Relaxed structures: P41212 MgAs4(100) on Cc Cu2SiSe3(010)

2 cells of MgAs4(100) on 4 of Cu2SiSe3(010), with [010] along [10-1]; the film is strained by +0.0% and −1.8% in the plane and +0.7% along its normal. The learned potential PET-MAD placed the film on the substrate, for up to three pairs of terminations. DFT then relaxed up to 6 Å on each side of the interface, with the rest of the substrate held and the rest of the film rigid, and the same atoms of each slab alone.

The interface (144 As, 64 Cu, 36 Mg, 96 Se and 32 Si atoms), relaxed in r2SCAN+rVV10:
372
Lattice="8.761 6.3166 0 -9.0905 12.6333 0 0 0 61.44" pbc="T T F"
Se -2.178 5.409 6.74
Se 4.475 5.409 6.74
Se -6.723 11.726 6.74
Se -0.07 11.726 6.74
Se 0.068 2.44 6.899
Se -4.477 8.757 6.899
Se 2.176 8.757 6.899
Se -2.369 15.073 6.899
Si -1.809 3.396 7.595
Si -6.354 9.713 7.595
Si 0.299 9.713 7.595
Si -4.247 16.029 7.595
Cu -3.982 6.58 7.745
Cu 2.671 6.58 7.745
Cu -8.527 12.896 7.745
Cu -1.874 12.897 7.745
Cu -1.288 6.154 8.839
Cu 5.365 6.154 8.839
Cu -5.834 12.471 8.839
Cu 0.819 12.471 8.839
Se -1.146 8.614 8.893
Se 5.507 8.614 8.893
Se -5.691 14.931 8.893
Se 0.962 14.931 8.893
Cu 1.105 3.074 8.985
Cu -3.441 9.391 8.985
Cu 3.213 9.391 8.985
Cu -1.333 15.707 8.985
Se 1.075 5.5 9.112
Se -3.471 11.817 9.112
Se 3.182 11.817 9.112
Se -1.363 18.133 9.112
Cu 4.363 3.161 10.9
Si 2.21 6.156 10.929
Cu -0.182 9.478 10.9
Cu 6.471 9.478 10.9
Si -2.335 12.473 10.929
Si 4.318 12.473 10.929
Cu 1.925 15.794 10.9
Si -0.227 18.789 10.929
Se 0.008 2.242 11.008
Se -2.266 5.552 10.955
Se 4.387 5.552 10.955
Se -4.537 8.559 11.008
Se 2.116 8.559 11.008
Se -6.812 11.869 10.955
Se -0.159 11.869 10.955
Se -2.429 14.876 11.008
Si 1.179 3.006 12.923
Se 1.055 5.404 12.853
Cu -1.218 6.314 12.948
Cu 5.435 6.314 12.948
Se -1.196 8.702 12.922
Se 5.457 8.702 12.922
Si -3.366 9.323 12.923
Si 3.287 9.323 12.923
Se -3.49 11.721 12.853
Se 3.163 11.721 12.853
Cu -5.763 12.631 12.948
Cu 0.89 12.631 12.948
Se -5.741 15.019 12.922
Se 0.912 15.019 12.922
Si -1.258 15.639 12.923
Se -1.382 18.038 12.853
Se 0.04 2.358 14.761
Cu -4.49 6.3 14.796
Cu 2.163 6.3 14.796
Se -4.506 8.675 14.761
Se 2.147 8.675 14.761
Cu -9.036 12.616 14.796
Cu -2.383 12.616 14.796
Se -2.398 14.992 14.761
Cu -2.218 3.141 14.912
Se -2.233 5.517 14.946
Se 4.42 5.517 14.946
Cu -6.763 9.458 14.912
Cu -0.11 9.458 14.912
Se -6.778 11.833 14.946
Se -0.125 11.833 14.946
Cu -4.655 15.774 14.912
Cu 1.054 3.156 16.76
Se 1.076 5.544 16.786
Si -1.094 6.164 16.784
Si 5.559 6.164 16.784
Cu -3.491 9.473 16.76
Cu 3.162 9.473 16.76
Se -3.469 11.861 16.786
Se 3.184 11.861 16.786
Si -5.639 12.481 16.784
Si 1.014 12.481 16.784
Cu -1.383 15.789 16.76
Se -1.361 18.177 16.786
Se -1.218 8.563 16.855
Se 5.435 8.563 16.855
Se -5.763 14.879 16.855
Se 0.89 14.879 16.855
Se -2.272 5.404 18.695
Se 4.381 5.404 18.695
Se -6.817 11.721 18.695
Se -0.164 11.721 18.695
Se 0.023 2.386 18.765
Si -2.147 3.006 18.766
Cu -4.545 6.314 18.791
Cu 2.108 6.314 18.791
Se -4.523 8.702 18.765
Se 2.13 8.702 18.765
Si -6.693 9.323 18.766
Si -0.04 9.323 18.766
Cu -9.09 12.631 18.791
Cu -2.437 12.631 18.791
Se -2.415 15.019 18.765
Si -4.585 15.639 18.766
Cu -1.164 6.3 20.639
Cu 5.489 6.3 20.639
Se -1.179 8.675 20.604
Se 5.474 8.675 20.604
Cu -5.709 12.616 20.639
Cu 0.944 12.616 20.639
Se -5.724 14.992 20.604
Se 0.929 14.992 20.604
Cu 1.109 3.141 20.754
Se 1.093 5.517 20.789
Cu -3.437 9.458 20.754
Cu 3.216 9.458 20.754
Se -3.452 11.833 20.789
Se 3.201 11.833 20.789
Cu -1.329 15.774 20.754
Se -1.344 18.15 20.789
Cu -2.272 3.156 22.603
Se -2.25 5.544 22.628
Se 4.403 5.544 22.628
Si -4.42 6.164 22.627
Si 2.233 6.164 22.627
Cu -6.817 9.473 22.603
Cu -0.164 9.473 22.603
Se -6.795 11.861 22.628
Se -0.142 11.861 22.628
Si -8.965 12.481 22.627
Si -2.312 12.481 22.627
Cu -4.709 15.789 22.603
Se 0.001 2.246 22.698
Se -4.544 8.563 22.698
Se 2.109 8.563 22.698
Se -2.436 14.879 22.698
Se -1.216 8.617 24.523
Se -3.519 11.732 24.538
Se 3.177 11.708 24.51
Se 3.36 2.423 24.609
Si 1.176 3.019 24.599
Se 1.052 5.408 24.57
Se 5.467 8.647 24.595
Si -3.347 9.34 24.567
Si 3.302 9.282 24.637
Cu 0.893 12.628 24.629
Se 0.904 15.029 24.612
Si -1.27 15.654 24.601
Se -1.38 18.043 24.554
Cu 5.381 6.241 24.692
Cu -5.831 12.652 24.67
Cu -1.35 6.212 24.761
Cu -4.209 6.314 26.313
Se -4.543 8.682 26.359
Cu 0.018 9.449 26.386
Se -2.424 15.019 26.437
Se 0.097 2.354 26.459
Se 2.205 8.582 26.484
Cu -2.442 12.611 26.532
Cu 2.2 6.173 26.598
Cu -6.77 9.533 26.578
Se -0.211 11.821 26.572
Se -2.183 5.158 26.725
Se 4.486 5.391 26.72
Cu 8.553 6.269 26.743
Se -6.864 11.924 26.69
Cu 6.458 8.974 26.8
Cu -4.821 15.504 26.842
Si -5.379 13.254 27.736
Si 6.067 6.647 27.791
Cu 1.52 3.466 27.955
Se 3.016 11.741 27.988
Cu -1.04 16.129 27.961
Se -1.321 8.356 28.084
Cu -3.475 9.676 28.201
Si 0.956 12.695 28.324
Si -1.093 6.089 28.54
Se -3.598 12.053 28.559
Se 0.963 15.029 28.571
Se 1.151 5.644 28.698
Cu 3.099 9.352 28.657
Se 7.738 5.598 28.892
Se 5.419 8.515 28.875
Se 3.319 2.409 29.005
Mg -4.337 6.131 29.932
Mg 0.252 8.968 29.932
As -4.124 8.697 30.204
As 0.281 11.598 30.282
As -2.044 5.2 30.566
As -7.337 10.305 30.649
As -3.016 13.664 30.57
As 2.566 8.343 30.738
As -2.005 8.874 31.361
As 2.37 11.978 31.476
Mg 1.895 6.064 31.943
Mg 6.227 9.088 31.872
As -1.274 12.55 31.867
As -5.573 9.338 31.992
As -4.801 13.217 32.106
As -0.465 16.345 32.079
As 1.682 3.42 32.478
As 6.041 6.489 32.497
As -2.138 6.756 32.526
As 2.251 9.854 32.634
As -8.378 12.141 33.025
As -1.985 10.549 33.08
As -4.028 15.33 33.059
As 2.346 13.679 33.155
As 0.02 7.065 33.515
As 4.452 10.227 33.523
As -0.435 3.448 33.675
As 3.964 6.596 33.754
Mg -4.436 11.201 33.901
Mg -0.098 14.371 33.906
As 3.054 3.026 34.442
As 7.466 6.15 34.428
Mg -4.301 6.387 34.548
Mg 0.088 9.562 34.533
As -6.835 11.794 34.908
As -2.471 14.957 34.922
As -0.148 5.36 35.216
As 4.256 8.536 35.25
As -4.107 8.926 35.404
As 0.266 12.084 35.406
As -0.512 1.875 35.517
As 3.879 5.025 35.584
As -3.176 12.862 35.883
As 1.204 16.02 35.883
As -2.398 5.336 36.07
As 1.983 8.495 36.07
As -1.943 8.947 36.477
As 2.437 12.105 36.477
Mg -7.116 13.918 36.59
Mg -2.736 17.076 36.59
Mg 1.892 6.021 37.168
Mg 6.273 9.179 37.168
As -5.562 9.346 37.287
As -1.181 12.504 37.287
As -4.751 13.238 37.691
As -0.371 16.396 37.691
As -2.245 6.946 37.881
As 2.135 10.104 37.881
As 1.722 3.495 38.12
As 6.103 6.653 38.12
As -1.934 10.463 38.358
As 2.447 13.621 38.358
As -8.313 12.158 38.6
As -3.933 15.317 38.6
As -0.005 7.05 38.791
As 4.375 10.209 38.791
As -0.455 3.441 39.19
As 3.925 6.6 39.19
Mg -4.374 11.102 39.307
Mg 0.006 14.26 39.307
Mg -4.295 6.367 39.886
Mg 0.085 9.525 39.886
As 3.162 3.042 40.007
As 7.542 6.2 40.007
As -6.738 11.781 40.411
As -2.357 14.939 40.411
As -0.159 5.441 40.6
As 4.222 8.599 40.6
As -4.121 8.889 40.839
As 0.259 12.047 40.839
As -0.469 1.927 41.075
As 3.912 5.085 41.075
As -3.176 12.862 41.318
As 1.204 16.02 41.318
As -2.398 5.336 41.506
As 1.983 8.495 41.506
As -1.943 8.947 41.913
As 2.437 12.105 41.913
Mg -7.116 13.918 42.025
Mg -2.736 17.076 42.025
Mg 1.892 6.021 42.604
Mg 6.273 9.179 42.604
As -5.562 9.346 42.723
As -1.181 12.504 42.723
As -4.751 13.238 43.126
As -0.371 16.396 43.126
As -2.245 6.946 43.317
As 2.135 10.104 43.317
As 1.722 3.495 43.556
As 6.103 6.653 43.556
As -1.934 10.463 43.794
As 2.447 13.621 43.794
As -8.313 12.158 44.036
As -3.933 15.317 44.036
As -0.005 7.05 44.227
As 4.375 10.209 44.227
As -0.455 3.441 44.626
As 3.925 6.6 44.626
Mg -4.374 11.102 44.743
Mg 0.006 14.26 44.743
Mg -4.295 6.367 45.322
Mg 0.085 9.525 45.322
As 3.162 3.042 45.443
As 7.542 6.2 45.443
As -6.738 11.781 45.847
As -2.357 14.939 45.847
As -0.159 5.441 46.035
As 4.222 8.599 46.035
As -4.121 8.889 46.275
As 0.259 12.047 46.275
As -0.469 1.927 46.511
As 3.912 5.085 46.511
As -3.176 12.862 46.754
As 1.204 16.02 46.754
As -2.398 5.336 46.941
As 1.983 8.495 46.941
As -1.943 8.947 47.349
As 2.437 12.105 47.349
Mg -7.116 13.918 47.461
Mg -2.736 17.076 47.461
Mg 1.892 6.021 48.039
Mg 6.273 9.179 48.039
As -5.562 9.346 48.158
As -1.181 12.504 48.158
As -4.751 13.238 48.562
As -0.371 16.396 48.562
As -2.245 6.946 48.753
As 2.135 10.104 48.753
As 1.722 3.495 48.992
As 6.103 6.653 48.992
As -1.89 10.457 49.23
As 2.491 13.616 49.23
As -8.306 12.165 49.379
As -3.925 15.323 49.379
As -0.024 7.035 49.687
As 4.357 10.193 49.687
As -0.43 3.418 50.111
As 3.95 6.577 50.111
Mg -4.326 11.115 50.108
Mg 0.054 14.274 50.108
As 3.235 3.113 50.835
Mg -4.26 6.307 50.757
As 7.616 6.271 50.835
Mg 0.12 9.466 50.757
As -6.713 11.679 51.111
As -2.333 14.837 51.111
As -0.045 5.42 51.489
As 4.335 8.578 51.489
As -4.196 8.883 51.786
As 0.184 12.042 51.786
As -0.47 1.946 52.038
As 3.911 5.105 52.038
As -3.452 12.981 52.203
As 0.929 16.139 52.203
As -2.297 5.162 52.369
As 2.083 8.32 52.369
Mg -6.967 13.88 52.497
Mg -2.587 17.039 52.497
As -1.93 9.11 52.751
As 2.45 12.269 52.751
As -3.011 7.05 53.501
As 1.37 10.208 53.501
As -5.829 9.355 53.562
As -1.448 12.513 53.562
As -4.822 13.867 54.025
As -0.442 17.025 54.025
Mg -4.487 11.415 54.564
Mg -0.106 14.573 54.564
As -2.014 10.475 54.767
As 2.366 13.633 54.767

The strained slab of P41212 MgAs4(100) alone (144 As and 36 Mg atoms), relaxed in r2SCAN+rVV10:
180
Lattice="8.761 6.3166 0 -9.0905 12.6333 0 0 0 38.4" pbc="T T F"
As -4.16 8.762 6.696
As 0.22 11.921 6.696
Mg -4.057 6.105 6.919
Mg 0.323 9.264 6.92
As -1.778 5.115 7.46
As 2.603 8.274 7.46
As -2.057 8.673 7.929
As 2.324 11.831 7.928
As -3.329 12.091 7.993
As 1.052 15.249 7.991
As -5.413 9.3 8.701
As -1.034 12.458 8.702
Mg 1.904 6.21 8.986
Mg 6.284 9.368 8.986
As -4.93 13.369 9.101
As -0.548 16.527 9.101
As -2.203 6.639 9.318
As 2.178 9.798 9.319
As 1.745 3.527 9.465
As 6.125 6.685 9.464
As -2.007 10.395 9.687
As 2.374 13.553 9.686
As -8.324 12.248 10.003
As -3.943 15.405 10.005
As -0.098 7.142 10.4
As 4.283 10.301 10.399
As -0.36 3.504 10.678
As 4.021 6.662 10.678
Mg -4.433 11.191 10.794
Mg -0.052 14.349 10.793
As 3.144 3.096 11.397
As 7.524 6.255 11.396
Mg -4.285 6.419 11.411
Mg 0.096 9.577 11.411
As -6.79 11.8 11.833
As -2.408 14.958 11.834
As -0.165 5.475 12.132
As 4.216 8.634 12.132
As -4.13 8.939 12.274
As 0.25 12.097 12.274
As -0.462 1.953 12.527
As 3.919 5.111 12.527
As -3.19 12.875 12.767
As 1.19 16.033 12.767
As -2.412 5.35 12.955
As 1.968 8.508 12.955
As -1.958 8.96 13.362
As 2.423 12.118 13.362
Mg -7.13 13.931 13.474
Mg -2.75 17.089 13.474
Mg 1.878 6.034 14.053
Mg 6.258 9.192 14.053
As -5.576 9.359 14.172
As -1.196 12.517 14.172
As -4.766 13.251 14.575
As -0.385 16.409 14.575
As -2.259 6.959 14.766
As 2.121 10.118 14.766
As 1.708 3.508 15.005
As 6.089 6.666 15.005
As -1.948 10.476 15.243
As 2.433 13.634 15.243
As -8.327 12.172 15.485
As -3.947 15.33 15.485
As -0.019 7.064 15.676
As 4.361 10.222 15.676
As -0.469 3.455 16.075
As 3.911 6.613 16.075
Mg -4.388 11.115 16.192
Mg -0.008 14.274 16.192
Mg -4.309 6.38 16.771
Mg 0.071 9.538 16.771
As 3.148 3.055 16.892
As 7.528 6.213 16.892
As -6.752 11.794 17.296
As -2.371 14.952 17.296
As -0.173 5.454 17.485
As 4.208 8.612 17.485
As -4.135 8.902 17.724
As 0.245 12.061 17.724
As -0.483 1.94 17.96
As 3.897 5.099 17.96
As -3.19 12.875 18.203
As 1.19 16.033 18.203
As -2.412 5.35 18.39
As 1.968 8.508 18.39
As -1.958 8.96 18.798
As 2.423 12.118 18.798
Mg -7.13 13.931 18.91
Mg -2.75 17.089 18.91
Mg 1.878 6.034 19.488
Mg 6.258 9.192 19.488
As -5.576 9.359 19.607
As -1.196 12.517 19.607
As -4.766 13.251 20.011
As -0.385 16.409 20.011
As -2.259 6.959 20.202
As 2.121 10.118 20.202
As 1.708 3.508 20.441
As 6.089 6.666 20.441
As -1.948 10.476 20.678
As 2.433 13.634 20.678
As -8.327 12.172 20.921
As -3.947 15.33 20.921
As -0.019 7.064 21.111
As 4.361 10.222 21.111
As -0.469 3.455 21.511
As 3.911 6.613 21.511
Mg -4.388 11.115 21.628
Mg -0.008 14.274 21.628
Mg -4.309 6.38 22.207
Mg 0.071 9.538 22.207
As 3.148 3.055 22.327
As 7.528 6.213 22.327
As -6.752 11.794 22.732
As -2.371 14.952 22.732
As -0.173 5.454 22.92
As 4.208 8.612 22.92
As -4.135 8.902 23.159
As 0.245 12.061 23.159
As -0.483 1.94 23.395
As 3.897 5.099 23.395
As -3.19 12.875 23.639
As 1.19 16.033 23.639
As -2.412 5.35 23.826
As 1.968 8.508 23.826
As -1.958 8.96 24.234
As 2.423 12.118 24.234
Mg -7.13 13.931 24.346
Mg -2.75 17.089 24.346
Mg 1.878 6.034 24.924
Mg 6.258 9.192 24.924
As -5.576 9.359 25.043
As -1.196 12.517 25.043
As -4.766 13.251 25.447
As -0.385 16.409 25.447
As -2.259 6.959 25.637
As 2.121 10.118 25.637
As 1.708 3.508 25.877
As 6.089 6.666 25.877
As -1.904 10.471 26.115
As 2.477 13.629 26.115
As -8.32 12.178 26.264
As -3.939 15.337 26.264
As -0.038 7.048 26.572
As 4.343 10.207 26.572
As -0.445 3.432 26.996
As 3.936 6.59 26.996
Mg -4.34 11.129 26.993
Mg 0.04 14.287 26.993
Mg -4.274 6.321 27.641
Mg 0.106 9.479 27.641
As 3.221 3.126 27.72
As 7.601 6.284 27.72
As -6.727 11.692 27.996
As -2.347 14.85 27.996
As -0.059 5.433 28.373
As 4.321 8.592 28.373
As -4.21 8.897 28.67
As 0.17 12.055 28.67
As -0.484 1.96 28.923
As 3.896 5.118 28.923
As -3.466 12.994 29.087
As 0.915 16.152 29.087
As -2.311 5.175 29.254
As 2.069 8.334 29.254
Mg -6.981 13.893 29.382
Mg -2.601 17.052 29.382
As -1.945 9.124 29.636
As 2.436 12.282 29.636
As -3.025 7.063 30.386
As -5.843 9.368 30.447
As 1.356 10.221 30.386
As -1.462 12.526 30.447
As -4.836 13.88 30.91
As -0.456 17.038 30.91
Mg -4.501 11.428 31.449
Mg -0.12 14.586 31.449
As -2.028 10.488 31.652
As 2.352 13.647 31.652

The interface (144 As, 64 Cu, 36 Mg, 96 Se and 32 Si atoms), relaxed in r2SCAN+rVV10:
372
Lattice="8.761 6.3166 0 -9.0905 12.6333 0 0 0 64" pbc="T T F"
Se -2.178 5.409 7.396
Se 4.475 5.409 7.396
Se -6.723 11.726 7.396
Se -0.07 11.726 7.396
Se 0.068 2.44 7.554
Se -4.477 8.757 7.554
Se 2.176 8.757 7.554
Se -2.369 15.073 7.554
Si -1.809 3.396 8.25
Si -6.354 9.713 8.25
Si 0.299 9.713 8.25
Si -4.247 16.029 8.25
Cu -3.982 6.58 8.4
Cu 2.671 6.58 8.4
Cu -8.527 12.896 8.4
Cu -1.874 12.897 8.4
Cu -1.288 6.154 9.495
Cu 5.365 6.154 9.495
Se -1.146 8.614 9.548
Se 5.507 8.614 9.548
Cu -5.834 12.471 9.495
Cu 0.819 12.471 9.495
Se -5.691 14.931 9.548
Se 0.962 14.931 9.548
Cu 1.105 3.074 9.641
Cu -3.441 9.391 9.641
Cu 3.213 9.391 9.641
Cu -1.333 15.707 9.641
Se 1.075 5.5 9.767
Se -3.471 11.817 9.767
Se 3.182 11.817 9.767
Se -1.363 18.133 9.767
Cu 4.363 3.161 11.556
Se -2.266 5.552 11.61
Se 4.387 5.552 11.61
Si 2.21 6.156 11.584
Cu -0.182 9.478 11.556
Cu 6.471 9.478 11.556
Se -6.812 11.869 11.61
Se -0.159 11.869 11.61
Si -2.335 12.473 11.584
Si 4.318 12.473 11.584
Cu 1.925 15.794 11.556
Si -0.227 18.789 11.584
Se 0.008 2.242 11.663
Se -4.537 8.559 11.663
Se 2.116 8.559 11.663
Se -2.429 14.876 11.663
Se 1.055 5.404 13.508
Se -3.49 11.721 13.508
Se 3.163 11.721 13.508
Se -1.382 18.038 13.508
Si 1.179 3.006 13.579
Cu -1.218 6.314 13.603
Cu 5.435 6.314 13.603
Se -1.196 8.702 13.577
Se 5.457 8.702 13.577
Si -3.366 9.323 13.579
Si 3.287 9.323 13.579
Cu -5.763 12.631 13.603
Cu 0.89 12.631 13.603
Se -5.741 15.019 13.577
Se 0.912 15.019 13.577
Si -1.258 15.639 13.579
Se 0.04 2.358 15.416
Se -4.506 8.675 15.416
Se 2.147 8.675 15.416
Se -2.398 14.992 15.416
Cu -4.49 6.3 15.451
Cu 2.163 6.3 15.451
Cu -9.036 12.616 15.451
Cu -2.383 12.616 15.451
Cu -2.218 3.141 15.567
Se -2.233 5.517 15.602
Se 4.42 5.517 15.602
Cu -6.763 9.458 15.567
Cu -0.11 9.458 15.567
Se -6.778 11.833 15.602
Se -0.125 11.833 15.602
Cu -4.655 15.774 15.567
Cu 1.054 3.156 17.415
Se 1.076 5.544 17.441
Si -1.094 6.164 17.44
Si 5.559 6.164 17.44
Cu -3.491 9.473 17.415
Cu 3.162 9.473 17.415
Se -3.469 11.861 17.441
Se 3.184 11.861 17.441
Si -5.639 12.481 17.44
Si 1.014 12.481 17.44
Cu -1.383 15.789 17.415
Se -1.361 18.177 17.441
Se -1.218 8.563 17.51
Se 5.435 8.563 17.51
Se -5.763 14.879 17.51
Se 0.89 14.879 17.51
Se 0.023 2.386 19.42
Si -2.147 3.006 19.421
Se -2.272 5.404 19.351
Se 4.381 5.404 19.351
Cu -4.545 6.314 19.446
Cu 2.108 6.314 19.446
Se -4.523 8.702 19.42
Se 2.13 8.702 19.42
Si -6.693 9.323 19.421
Si -0.04 9.323 19.421
Se -6.817 11.721 19.351
Se -0.164 11.721 19.351
Cu -9.09 12.631 19.446
Cu -2.437 12.631 19.446
Se -2.415 15.019 19.42
Si -4.585 15.639 19.421
Cu -1.164 6.3 21.294
Cu 5.489 6.3 21.294
Se -1.179 8.675 21.259
Se 5.474 8.675 21.259
Cu -5.709 12.616 21.294
Cu 0.944 12.616 21.294
Se -5.724 14.992 21.259
Se 0.929 14.992 21.259
Cu 1.109 3.141 21.41
Se 1.093 5.517 21.445
Cu -3.437 9.458 21.41
Cu 3.216 9.458 21.41
Se -3.452 11.833 21.445
Se 3.201 11.833 21.445
Cu -1.329 15.774 21.41
Se -1.344 18.15 21.445
Cu -2.272 3.156 23.258
Se -2.25 5.544 23.284
Se 4.403 5.544 23.284
Si -4.42 6.164 23.282
Si 2.233 6.164 23.282
Cu -6.817 9.473 23.258
Cu -0.164 9.473 23.258
Se -6.795 11.861 23.284
Se -0.142 11.861 23.284
Si -8.965 12.481 23.282
Si -2.312 12.481 23.282
Cu -4.709 15.789 23.258
Se 0.001 2.246 23.353
Se -4.544 8.563 23.353
Se 2.109 8.563 23.353
Se -2.436 14.879 23.353
Se 1.02 5.399 25.188
Se -1.2 8.628 25.211
Se 5.447 8.659 25.227
Se -3.497 11.722 25.18
Se 3.167 11.714 25.181
Se 0.917 15.027 25.249
Si -1.254 15.652 25.248
Se -1.35 18.048 25.203
Si 1.18 3.012 25.258
Si -3.344 9.319 25.25
Si 3.283 9.301 25.294
Cu 0.876 12.628 25.314
Cu -5.782 12.657 25.273
Se -5.726 15.051 25.271
Cu -1.366 6.232 25.427
Cu 5.416 6.26 25.372
Se 0.09 2.319 27.103
Cu -4.311 6.292 27.059
Se 2.158 8.601 27.131
Se -4.537 8.672 27.052
Cu -0.04 9.498 27.13
Se -2.355 15.055 27.115
Cu 2.16 6.2 27.169
Cu -8.969 12.531 27.237
Cu -2.471 12.655 27.178
Se 4.414 5.355 27.327
Cu -6.806 9.473 27.252
Se -6.658 11.883 27.335
Se -0.214 11.862 27.282
Se -2.218 5.205 27.408
Cu 6.47 9.015 27.395
Cu -4.75 15.465 27.483
Si 5.953 6.626 28.384
Si -5.178 13.145 28.477
Cu -0.77 16.172 28.479
Cu 1.551 3.398 28.602
Se -1.345 8.399 28.842
Se 2.992 11.751 28.801
Cu -3.577 9.665 29.002
Si 0.916 12.797 29.052
Si -1.04 6.139 29.162
Cu 3.208 9.332 29.224
Se 1.154 5.614 29.267
Se 7.775 5.677 29.292
Se -3.398 12.065 29.284
Se 1.128 15.053 29.327
Se 5.45 8.511 29.45
Se -5.7 15.004 29.623
Mg -4.583 6.832 30.534
Mg 0.019 9.521 30.656
As 0.014 12.125 31.13
As -4.401 9.319 31.181
As -2.362 5.633 31.279
As 2.316 8.602 31.439
As -2.177 9.184 32.109
As 2.246 12.183 32.131
As 5.999 9.726 32.446
As 1.571 6.493 32.509
Mg -1.621 13.172 33.044
Mg -6.007 10.017 33.106
As -2.179 7.049 33.287
As 2.25 10.085 33.369
As -0.849 3.204 33.948
As -1.78 10.675 33.928
As 2.553 13.793 33.876
As -3.824 14.233 34.139
As 0.532 17.347 34.143
As 3.259 6.299 34.275
As 0.019 7.06 34.319
As 4.496 10.26 34.305
As 7.085 7.501 34.749
As 2.766 4.119 34.774
As -3.98 10.683 34.834
As 0.375 13.791 34.826
As -7.31 13.061 35.188
As -2.898 16.245 35.23
Mg -4.205 6.466 35.366
Mg 0.188 9.595 35.393
Mg 0.229 4.957 35.978
Mg 4.669 8.123 35.979
As -3.698 12.753 36.084
As 0.703 15.867 36.072
As -4.107 8.972 36.518
As 0.265 12.104 36.539
As -0.175 0.759 36.638
As 4.258 3.867 36.717
As -2.198 5.587 36.917
As 2.209 8.741 36.916
As -5.891 12.577 37.115
As -1.475 15.725 37.136
As -1.867 9.113 37.398
As 2.513 12.271 37.398
As 0.636 2.831 37.585
As 5.017 5.99 37.585
As 1.452 6.702 37.993
As 5.832 9.86 37.993
Mg -6 10.03 38.105
Mg -1.619 13.188 38.105
Mg -6.081 14.767 38.683
Mg -1.701 17.925 38.683
As -2.16 7.105 38.802
As 2.22 10.264 38.802
As -1.725 10.728 39.206
As 2.656 13.886 39.206
As -0.937 3.196 39.396
As 3.443 6.355 39.396
As -3.634 14.128 39.635
As 0.746 17.286 39.635
As 0.012 7.173 39.873
As 4.393 10.331 39.873
As -3.954 10.609 40.115
As 0.427 13.767 40.115
As 2.635 4.261 40.306
As 7.015 7.419 40.306
As -7.274 13.02 40.705
As -2.894 16.178 40.705
Mg -4.201 6.534 40.822
Mg 0.18 9.693 40.822
Mg 0.261 4.959 41.402
Mg 4.641 8.118 41.402
As -3.661 12.617 41.522
As 0.72 15.776 41.522
As -4.095 8.993 41.926
As 0.285 12.152 41.926
As -0.172 0.738 42.115
As 4.208 3.897 42.115
As -2.184 5.593 42.354
As 2.197 8.751 42.354
As -5.835 12.553 42.59
As -1.454 15.711 42.59
As -1.867 9.113 42.833
As 2.513 12.271 42.833
As 0.636 2.831 43.021
As 5.017 5.99 43.021
As 1.452 6.702 43.428
As 5.832 9.86 43.428
Mg -6 10.03 43.54
Mg -1.619 13.188 43.54
Mg -6.081 14.767 44.119
Mg -1.701 17.925 44.119
As -2.16 7.105 44.238
As 2.22 10.264 44.238
As -1.725 10.728 44.641
As 2.656 13.886 44.641
As -0.937 3.196 44.832
As 3.443 6.355 44.832
As -3.634 14.128 45.071
As 0.746 17.286 45.071
As 0.012 7.173 45.309
As 4.393 10.331 45.309
As -3.954 10.609 45.551
As 0.427 13.767 45.551
As 2.635 4.261 45.742
As 7.015 7.419 45.742
As -7.274 13.02 46.141
As -2.894 16.178 46.141
Mg -4.201 6.534 46.258
Mg 0.18 9.693 46.258
Mg 0.261 4.959 46.837
Mg 4.641 8.118 46.837
As -3.661 12.617 46.958
As 0.72 15.776 46.958
As -4.095 8.993 47.362
As 0.285 12.152 47.362
As -0.172 0.738 47.551
As 4.208 3.897 47.551
As -2.184 5.593 47.79
As 2.197 8.751 47.79
As -5.835 12.553 48.026
As -1.454 15.711 48.026
As -1.867 9.113 48.269
As 2.513 12.271 48.269
As 0.636 2.831 48.457
As 5.017 5.99 48.457
As 1.452 6.702 48.864
As 5.832 9.86 48.864
Mg -6 10.03 48.976
Mg -1.619 13.188 48.976
Mg -6.081 14.767 49.554
Mg -1.701 17.925 49.554
As -2.16 7.105 49.673
As 2.22 10.264 49.673
As -1.725 10.728 50.077
As 2.656 13.886 50.077
As -0.937 3.196 50.268
As 3.443 6.355 50.268
As -3.634 14.128 50.507
As 0.746 17.286 50.507
As -0.002 7.159 50.728
As 4.379 10.317 50.728
As -3.957 10.609 50.982
As 0.423 13.767 50.982
As 2.597 4.274 51.117
As 6.977 7.432 51.117
As -7.182 13.007 51.547
As -2.801 16.166 51.547
Mg -4.254 6.481 51.731
Mg 0.127 9.639 51.731
Mg 0.196 4.991 52.291
Mg 4.577 8.149 52.291
As -3.612 12.603 52.413
As 0.769 15.761 52.413
As -0.125 0.752 52.817
As 4.255 3.91 52.817
As -4.026 9.011 52.786
As 0.355 12.169 52.786
As -2.239 5.58 53.273
As 2.142 8.739 53.273
As -5.803 12.475 53.472
As -1.423 15.633 53.472
As -1.863 9.107 53.611
As 2.517 12.265 53.611
As 0.571 2.806 53.794
As 4.951 5.964 53.794
As 1.399 6.669 54.273
As 5.78 9.827 54.273
Mg 3.012 2.288 54.561
Mg 7.393 5.447 54.561
As -2.19 7.208 55.094
As 2.19 10.366 55.094
As -1.008 2.831 55.632
As 3.373 5.99 55.632
As 0.002 7.225 56.175
As 4.382 10.383 56.175
Mg 0.583 4.699 56.595
Mg 4.964 7.857 56.595
As 3.028 3.868 56.671
As 7.409 7.026 56.671
